Relaxed structures from a DFT study of MeOH adsorbed on AlN(0001), with NH2 on three in four of the top Al atoms and NH3 on the rest

They can include metastable forms and reference structures, such as a clean host or a free molecule. Learned potentials proposed many of the starting structures, and made any amorphous part.

A slab (Al48CH40N60O), relaxed in r2SCAN+rVV10 with the first 57 atoms held:
150
Lattice="10.7517 0 0 -5.3759 9.3113 0 0 0 29" pbc="T T F"
H 1.787 0.009 5
H -0.886 1.552 5
H 1.786 3.095 5
H 7.163 3.113 5
H 4.49 4.656 5
H 1.787 6.216 5
H 7.163 6.199 5
H -0.885 7.759 5
H 1.787 9.303 5
N 7.169 0.002 6.022
N 4.48 1.552 6.023
N 9.854 1.552 6.022
N 1.793 3.106 6.022
N 7.169 3.103 6.022
N -0.896 4.656 6.023
N 4.478 4.656 6.022
N -3.583 6.209 6.023
N 1.793 6.206 6.022
N -0.897 7.76 6.023
N 4.48 7.759 6.023
N -3.583 9.31 6.023
Al 3.621 0.063 6.587
Al 0.896 1.552 6.617
Al 6.199 1.552 6.587
Al 3.62 3.041 6.587
Al -1.755 3.167 6.587
Al 0.823 4.656 6.587
Al 6.272 4.656 6.617
Al -1.755 6.144 6.587
Al 3.62 6.271 6.587
Al 0.896 7.76 6.617
Al 6.199 7.759 6.587
Al 3.621 9.248 6.587
N 3.584 0 8.482
N 8.96 0 8.482
N 0.896 1.552 8.482
N 6.272 1.552 8.482
N -1.792 3.104 8.482
N 3.584 3.104 8.482
N 0.896 4.656 8.482
N 6.272 4.656 8.482
N -1.792 6.207 8.482
N 3.584 6.207 8.482
N -4.48 7.759 8.482
N 0.896 7.759 8.482
Al 1.792 0 9.07
Al 7.168 0 9.07
Al -0.896 1.552 9.07
Al 4.48 1.552 9.07
Al 1.792 3.104 9.07
Al 7.168 3.104 9.07
Al -0.896 4.656 9.07
Al 4.48 4.656 9.07
Al -3.584 6.207 9.07
Al 1.792 6.207 9.07
Al -0.896 7.759 9.07
Al 4.48 7.759 9.07
N 1.79 0.007 10.946
N 7.163 6.203 10.946
N -0.89 7.757 10.946
N -0.892 1.548 10.951
N 4.48 1.554 10.958
N 1.787 3.103 10.95
N 7.168 3.108 10.951
N -0.895 4.654 10.958
N 4.483 4.652 10.951
N 1.794 6.213 10.951
N 4.478 7.759 10.958
N 1.788 9.309 10.952
Al 8.954 0.003 11.567
Al 0.896 1.554 11.583
Al 6.278 1.556 11.565
Al 3.575 3.108 11.566
Al 8.959 3.095 11.564
Al 0.904 4.661 11.566
Al 6.271 4.654 11.583
Al -1.798 6.211 11.552
Al 3.585 6.199 11.569
Al -4.473 7.762 11.555
Al 0.898 7.759 11.581
Al -1.793 9.305 11.553
N 6.274 1.563 13.448
N -1.785 3.092 13.446
N -1.803 6.21 13.429
N -4.469 7.768 13.43
N -1.789 9.299 13.429
N 0.897 1.555 13.462
N 3.565 3.101 13.451
N 0.902 4.675 13.45
N 6.271 4.655 13.463
N 3.596 6.194 13.454
N 0.895 7.759 13.46
N 3.573 9.308 13.451
Al 4.474 1.547 13.966
Al -0.899 4.658 13.96
Al 4.489 7.758 13.973
Al 1.8 0.006 14.064
Al 7.155 0.006 14.085
Al 9.859 1.538 14.089
Al 1.769 3.113 14.09
Al 7.178 3.111 14.088
Al 4.486 4.633 14.086
Al 1.806 6.226 14.089
Al 7.16 6.213 14.068
Al -0.898 7.747 14.056
N 7 0.036 15.93
N 1.881 0.1 15.926
N 9.89 1.388 15.932
N 4.428 1.5 15.9
N 1.588 3.173 15.929
N 7.295 3.21 15.931
N 4.536 4.446 15.929
N -0.957 4.728 15.886
N 7.046 6.237 15.927
N 1.967 6.352 15.927
N -0.873 7.703 15.936
N 4.589 7.759 15.905
H 1.045 0.59 16.242
H 5.218 0.931 16.225
H 3.527 1.064 16.186
H 4.52 2.461 16.244
H -1.857 4.331 16.191
H -0.907 5.714 16.175
H 5.42 7.193 16.178
H -0.033 8.24 16.172
H 4.708 8.734 16.21
H -0.184 4.193 16.287
H 7.075 5.274 16.259
H 2.675 5.752 16.33
H 3.719 7.375 16.285
H -1.634 8.266 16.306
H 7.19 0.881 16.448
H 9.062 1.099 16.431
H 7.948 2.624 16.428
H 1.758 4.049 16.404
H 3.68 4.198 16.406
H -2.935 6.685 16.41
H -3.548 8.519 16.405
H 1.96 8.536 16.434
H -0.352 2.08 16.465
H 1.885 2.413 16.524
H 6.443 3.323 16.465
H 5.061 5.09 16.505
H 1.19 6.378 16.576
H -0.523 6.913 17.614
O -0.17 6.452 18.406
H 1.346 7.865 18.695
C 0.482 7.42 19.207
H -0.194 8.228 19.509
H 0.84 6.92 20.107

A slab (Al48CH40N60O), relaxed in r2SCAN+rVV10 with the first 57 atoms held:
150
Lattice="10.7517 0 0 -5.3759 9.3113 0 0 0 29" pbc="T T F"
H 1.787 0.009 5
H -0.886 1.552 5
H 1.786 3.095 5
H 7.163 3.113 5
H 4.49 4.656 5
H 1.787 6.216 5
H 7.163 6.199 5
H -0.885 7.759 5
H 1.787 9.303 5
N 7.169 0.002 6.022
N 4.48 1.552 6.023
N 9.854 1.552 6.022
N 1.793 3.106 6.022
N 7.169 3.103 6.022
N -0.896 4.656 6.023
N 4.478 4.656 6.022
N -3.583 6.209 6.023
N 1.793 6.206 6.022
N -0.897 7.76 6.023
N 4.48 7.759 6.023
N -3.583 9.31 6.023
Al 3.621 0.063 6.587
Al 0.896 1.552 6.617
Al 6.199 1.552 6.587
Al 3.62 3.041 6.587
Al -1.755 3.167 6.587
Al 0.823 4.656 6.587
Al 6.272 4.656 6.617
Al -1.755 6.144 6.587
Al 3.62 6.271 6.587
Al 0.896 7.76 6.617
Al 6.199 7.759 6.587
Al 3.621 9.248 6.587
N 3.584 0 8.482
N 8.96 0 8.482
N 0.896 1.552 8.482
N 6.272 1.552 8.482
N -1.792 3.104 8.482
N 3.584 3.104 8.482
N 0.896 4.656 8.482
N 6.272 4.656 8.482
N -1.792 6.207 8.482
N 3.584 6.207 8.482
N -4.48 7.759 8.482
N 0.896 7.759 8.482
Al 1.792 0 9.07
Al 7.168 0 9.07
Al -0.896 1.552 9.07
Al 4.48 1.552 9.07
Al 1.792 3.104 9.07
Al 7.168 3.104 9.07
Al -0.896 4.656 9.07
Al 4.48 4.656 9.07
Al -3.584 6.207 9.07
Al 1.792 6.207 9.07
Al -0.896 7.759 9.07
Al 4.48 7.759 9.07
N 1.79 0.006 10.946
N 7.163 6.203 10.946
N -0.889 7.757 10.946
N -0.892 1.549 10.952
N 4.481 1.554 10.958
N 1.786 3.103 10.95
N 7.169 3.109 10.951
N -0.894 4.654 10.958
N 4.483 4.652 10.95
N 1.793 6.212 10.951
N 4.478 7.759 10.958
N 1.788 9.309 10.951
Al 8.954 0.004 11.567
Al 0.895 1.554 11.582
Al 6.28 1.556 11.563
Al 3.575 3.108 11.564
Al 8.961 3.097 11.568
Al 0.902 4.661 11.569
Al 6.27 4.654 11.583
Al -1.798 6.211 11.555
Al 3.585 6.198 11.567
Al -4.474 7.761 11.553
Al 0.898 7.759 11.583
Al -1.792 9.304 11.551
N 6.278 1.564 13.445
N 3.564 3.1 13.447
N -1.804 6.212 13.43
N -4.471 7.767 13.429
N -1.789 9.3 13.428
N 0.897 1.551 13.461
N -1.783 3.096 13.452
N 0.902 4.673 13.454
N 6.269 4.654 13.461
N 3.596 6.193 13.451
N 0.897 7.759 13.463
N 3.573 9.309 13.451
Al 4.477 1.548 13.955
Al -0.899 4.664 13.974
Al 4.487 7.757 13.968
Al 1.803 0.004 14.056
Al 7.155 0.005 14.088
Al 9.858 1.539 14.091
Al 1.77 3.107 14.089
Al 7.178 3.113 14.089
Al 4.484 4.631 14.088
Al 1.808 6.223 14.086
Al 7.159 6.211 14.064
Al -0.897 7.75 14.066
N 1.827 0.041 15.935
N 7.004 0.057 15.933
N 9.903 1.387 15.934
N 4.455 1.474 15.88
N 1.585 3.176 15.925
N 7.298 3.211 15.931
N 4.523 4.44 15.928
N -0.947 4.748 15.905
N 7.039 6.231 15.926
N 1.942 6.362 15.929
N -0.867 7.643 15.927
N 4.551 7.735 15.901
H 0.946 0.504 16.178
H 5.252 0.892 16.177
H 3.576 1.04 16.19
H -1.85 4.363 16.211
H 7.033 5.262 16.24
H -0.875 5.75 16.182
H 5.377 7.172 16.188
H 3.672 7.335 16.245
H 4.651 8.702 16.23
H 4.545 2.42 16.262
H -0.181 4.186 16.284
H -0.051 8.152 16.262
H -3.663 8.41 16.3
H 7.206 0.915 16.424
H 7.971 2.643 16.422
H 1.747 4.078 16.354
H 3.675 4.157 16.398
H 2.577 5.739 16.41
H -2.913 6.63 16.404
H -1.646 8.094 16.392
H 9.084 1.106 16.45
H -0.314 2.067 16.461
H 6.45 3.305 16.474
H 5.032 5.079 16.523
H 1.118 6.495 16.501
H 1.961 8.573 16.462
H 1.915 2.471 16.57
H 2.321 0.688 17.633
H 4.476 0.304 18.536
O 2.57 1.17 18.451
C 3.551 0.403 19.122
H -2.185 8.708 19.366
H 3.793 0.914 20.053

A slab (Al48CH40N60O), relaxed in r2SCAN+rVV10 with the first 57 atoms held:
150
Lattice="10.7517 0 0 -5.3759 9.3113 0 0 0 29" pbc="T T F"
H 1.787 0.009 5
H -0.886 1.552 5
H 1.786 3.095 5
H 7.163 3.113 5
H 4.49 4.656 5
H 1.787 6.216 5
H 7.163 6.199 5
H -0.885 7.759 5
H 1.787 9.303 5
N 7.169 0.002 6.022
N 4.48 1.552 6.023
N 9.854 1.552 6.022
N 1.793 3.106 6.022
N 7.169 3.103 6.022
N -0.896 4.656 6.023
N 4.478 4.656 6.022
N -3.583 6.209 6.023
N 1.793 6.206 6.022
N -0.897 7.76 6.023
N 4.48 7.759 6.023
N -3.583 9.31 6.023
Al 3.621 0.063 6.587
Al 0.896 1.552 6.617
Al 6.199 1.552 6.587
Al 3.62 3.041 6.587
Al -1.755 3.167 6.587
Al 0.823 4.656 6.587
Al 6.272 4.656 6.617
Al -1.755 6.144 6.587
Al 3.62 6.271 6.587
Al 0.896 7.76 6.617
Al 6.199 7.759 6.587
Al 3.621 9.248 6.587
N 3.584 0 8.482
N 8.96 0 8.482
N 0.896 1.552 8.482
N 6.272 1.552 8.482
N -1.792 3.104 8.482
N 3.584 3.104 8.482
N 0.896 4.656 8.482
N 6.272 4.656 8.482
N -1.792 6.207 8.482
N 3.584 6.207 8.482
N -4.48 7.759 8.482
N 0.896 7.759 8.482
Al 1.792 0 9.07
Al 7.168 0 9.07
Al -0.896 1.552 9.07
Al 4.48 1.552 9.07
Al 1.792 3.104 9.07
Al 7.168 3.104 9.07
Al -0.896 4.656 9.07
Al 4.48 4.656 9.07
Al -3.584 6.207 9.07
Al 1.792 6.207 9.07
Al -0.896 7.759 9.07
Al 4.48 7.759 9.07
N 1.789 0.005 10.947
N 1.788 3.1 10.947
N 4.486 4.655 10.948
N 1.791 6.213 10.947
N 7.166 6.202 10.948
N -0.89 7.76 10.948
N -0.894 1.55 10.953
N 4.482 1.553 10.957
N 7.167 3.106 10.954
N -0.896 4.654 10.957
N 4.478 7.76 10.956
N 1.789 9.31 10.954
Al 8.956 0.003 11.571
Al 0.894 1.553 11.582
Al 6.277 1.554 11.572
Al 3.579 3.109 11.558
Al 8.958 3.097 11.569
Al 0.904 4.658 11.557
Al 6.272 4.654 11.583
Al -1.794 6.213 11.556
Al 3.582 6.201 11.559
Al -4.475 7.759 11.556
Al 0.898 7.76 11.583
Al -1.795 9.308 11.557
N 3.573 3.109 13.436
N 0.906 4.663 13.435
N -1.791 6.214 13.435
N 3.584 6.197 13.437
N -4.473 7.757 13.431
N -1.797 9.308 13.434
N 0.892 1.553 13.462
N 6.271 1.56 13.462
N -1.787 3.098 13.457
N 6.273 4.652 13.464
N 0.898 7.761 13.463
N 3.577 9.306 13.459
Al 4.467 1.553 13.978
Al -0.889 4.663 13.969
Al 4.487 7.748 13.977
Al 7.158 0.002 14.09
Al 9.858 1.54 14.092
Al 1.782 3.106 14.07
Al 7.176 3.113 14.094
Al 4.482 4.649 14.071
Al -3.582 6.209 14.072
Al 1.796 6.213 14.075
Al -0.898 7.759 14.068
Al -3.586 9.309 14.069
N 1.816 0.05 15.93
N 7.022 0.055 15.936
N 9.877 1.403 15.937
N 4.366 1.605 15.916
N 1.662 3.133 15.928
N 7.272 3.207 15.941
N 4.505 4.548 15.931
N -0.831 4.692 15.9
N 7.117 6.223 15.93
N 1.869 6.299 15.93
N 4.523 7.663 15.914
N -0.894 7.794 15.942
H 0.937 0.477 16.226
H 3.48 1.151 16.204
H 4.383 2.604 16.203
H 0.008 4.16 16.204
H 7.209 5.258 16.249
H -0.762 5.656 16.239
H 5.369 7.13 16.195
H 3.659 7.185 16.227
H -0.079 8.374 16.171
H 5.148 1.099 16.331
H 1.65 2.204 16.332
H -1.686 4.277 16.278
H 5.324 4.995 16.33
H 1.142 6.867 16.347
H -1.679 8.343 16.283
H 4.58 8.607 16.298
H 7.12 0.959 16.374
H 9.04 1.063 16.389
H 7.967 2.647 16.414
H 2.43 3.59 16.404
H 3.732 5.031 16.376
H 1.79 5.423 16.433
H -2.854 6.696 16.372
H -3.578 8.455 16.385
H -0.427 2.085 16.532
H 6.448 3.278 16.522
H 2.036 8.66 16.545
H -0.641 7.011 17.627
H -2.2 5.436 18.548
O -0.433 6.561 18.474
C -1.657 6.222 19.094
H -2.325 7.086 19.196
H -1.433 5.845 20.092
